Relaxed structures from a DFT study of the aqueous cleavage of the Si-Ge bond of SiH(GeH3)(SiH3)-GeH3 (a cluster model of SiGe) by F⁻; 3 further explicit waters

They can include metastable forms and fragments. Learned potentials proposed many of the starting structures.

The reactants' complex (1 F, 2 Ge, 16 H, 3 O and 2 Si atoms, charge -1, singlet), relaxed in B3LYP-D4 in a continuum of water:
24
pbc="F F F"
Si 0.231 -3.272 0.757
Si 0.76 -1.142 -0.063
Ge 2.483 -1.287 -1.714
Ge -1.188 -0.179 -1.061
F -0.405 2.626 1.594
O -1.314 0.538 2.833
O 1.474 2.657 -0.198
O -2.404 3.391 0.125
H 1.416 -3.918 1.382
H -0.238 -4.139 -0.357
H -0.85 -3.197 1.776
H 1.238 -0.295 1.061
H 2.026 -2.184 -2.884
H 2.814 0.109 -2.282
H 3.778 -1.889 -1.127
H -2.351 -0.063 -0.053
H -1.657 -1.08 -2.224
H -0.901 1.224 -1.635
H -0.954 1.331 2.344
H -1.776 0.026 2.153
H -1.637 3.097 0.693
H 0.752 2.624 0.49
H -2.382 2.789 -0.634
H 1.085 2.234 -0.977

The products' complex (1 F, 2 Ge, 16 H, 3 O and 2 Si atoms, charge -1, singlet), relaxed in B3LYP-D4 in a continuum of water:
24
pbc="F F F"
Si -0.65 -1.649 -1.238
Si -1.034 0.669 -1.148
Ge -3.178 0.21 0.227
Ge 1.314 -0.99 2.27
F 0.4 1.045 -2.125
O 2.966 0.394 -1.557
O 2.295 2.234 0.534
O -0.393 1.685 0.057
H 0.657 -2.096 -1.805
H -0.782 -2.283 0.104
H -1.718 -2.253 -2.09
H -1.906 1.259 -2.204
H -4.106 1.454 0.476
H -3.09 -0.401 1.67
H -4.173 -0.781 -0.473
H 1.103 -2.429 2.776
H 1.791 -1.03 0.81
H 2.38 -0.297 3.137
H 2.945 -0.479 -1.135
H 2.033 0.562 -1.816
H -0.011 -0.218 2.365
H 1.335 2.069 0.396
H -0.887 1.693 0.888
H 2.711 1.632 -0.116

An intermediate (1 F, 2 Ge, 16 H, 3 O and 2 Si atoms, charge -1, singlet), relaxed in B3LYP-D4 in a continuum of water:
24
pbc="F F F"
Si 0.23 2.408 1.315
Si 1.1 0.331 0.683
Ge 3.288 1.423 0
Ge 0.695 -0.4 -1.56
F -0.479 -0.577 1.292
O -2.903 -0.045 0.289
O -0.911 -3.212 0.654
O -3.238 -2.541 -0.834
H 0.206 3.301 0.123
H -1.148 2.392 1.882
H 1.111 3.063 2.324
H 1.837 -0.533 1.644
H 4.163 1.938 1.194
H 4.283 0.481 -0.758
H 3.235 2.674 -0.941
H 1.687 -1.519 -1.965
H -0.727 -0.939 -1.845
H 0.941 0.769 -2.545
H -2.792 0.657 -0.369
H -2.001 -0.183 0.665
H -1.716 -3.093 0.105
H -0.687 -2.296 0.923
H -3.002 -2.488 -1.772
H -3.172 -1.61 -0.505

An intermediate (1 F, 2 Ge, 16 H, 3 O and 2 Si atoms, charge -1, singlet), relaxed in B3LYP-D4 in a continuum of water:
24
pbc="F F F"
Si -1.783 -2.452 -1.289
Si -0.952 -0.342 -0.694
Ge 1.166 0.241 -1.64
Ge 1.232 -2.076 1.546
F -2.005 0.75 -1.443
O -1.422 3.464 -0.569
O 0.828 1.057 2.893
O 0.88 2.971 0.905
H -2.268 -3.189 -0.093
H -2.921 -2.34 -2.247
H -0.713 -3.251 -1.941
H -1.152 0.046 0.719
H 1.684 -0.919 -2.517
H 2.224 0.525 -0.555
H 1.046 1.497 -2.532
H 0.456 -3.451 1.823
H 2.346 -2.756 0.618
H 0.287 -1.738 0.251
H -0.615 3.252 -0.045
H -1.712 2.608 -0.927
H 1.017 0.138 2.575
H -0.069 1 3.26
H 0.846 2.258 1.589
H 1.6 2.707 0.312

An intermediate (1 F, 2 Ge, 16 H, 3 O and 2 Si atoms, charge -1, singlet), relaxed in B3LYP-D4 in a continuum of water:
24
pbc="F F F"
Si 2.589 1.595 1.682
Si 1.706 -0.565 1.476
Ge 1.325 -1.372 -0.744
Ge -2.975 -1.077 0.783
F 3.004 -1.529 1.959
O -0.207 0.865 1.005
O -1.831 0.035 -2.624
O -0.369 2.073 -1.466
H 4.064 1.553 1.89
H 2.329 2.385 0.45
H 1.99 2.317 2.836
H 0.706 -0.976 2.486
H 1.561 -0.256 -1.783
H -0.113 -1.895 -0.936
H 2.297 -2.529 -1.08
H -3.516 -0.892 -0.727
H -4.453 -1.133 1.4
H -2.842 -2.667 0.637
H -0.245 1.319 0.126
H -1.034 0.312 1.038
H -1.183 -0.684 -2.704
H -2.433 -0.272 -1.914
H -0.886 1.37 -1.931
H 0.516 2.024 -1.857

A reactant or product on its own (2 Ge, 10 H and 2 Si atoms, singlet), relaxed in B3LYP-D4 in a continuum of water:
14
pbc="F F F"
Si -1.937 -0.608 0.933
Si -0.317 0.484 -0.358
Ge 1.332 1.467 1.07
Ge 0.727 -1.076 -1.842
H -2.601 0.336 1.872
H -1.293 -1.685 1.732
H -2.983 -1.226 0.074
H -0.971 1.559 -1.157
H 0.694 2.475 2.049
H 2.033 0.369 1.898
H 2.407 2.207 0.246
H 1.813 -0.384 -2.692
H 1.397 -2.203 -1.029
H -0.302 -1.716 -2.797

A reactant or product on its own (1 F, 1 Ge, 7 H and 2 Si atoms, singlet), relaxed in B3LYP-D4 in a continuum of water:
11
pbc="F F F"
F -0.371 1.758 -1.434
Si 0.244 0.353 -0.831
Si -1.534 -1.166 -0.588
Ge 1.358 0.845 1.23
H 1.213 -0.122 -1.853
H -0.979 -2.464 -0.123
H -2.5 -0.661 0.422
H -2.242 -1.369 -1.879
H 2.012 -0.445 1.761
H 0.35 1.359 2.276
H 2.45 1.912 1.019
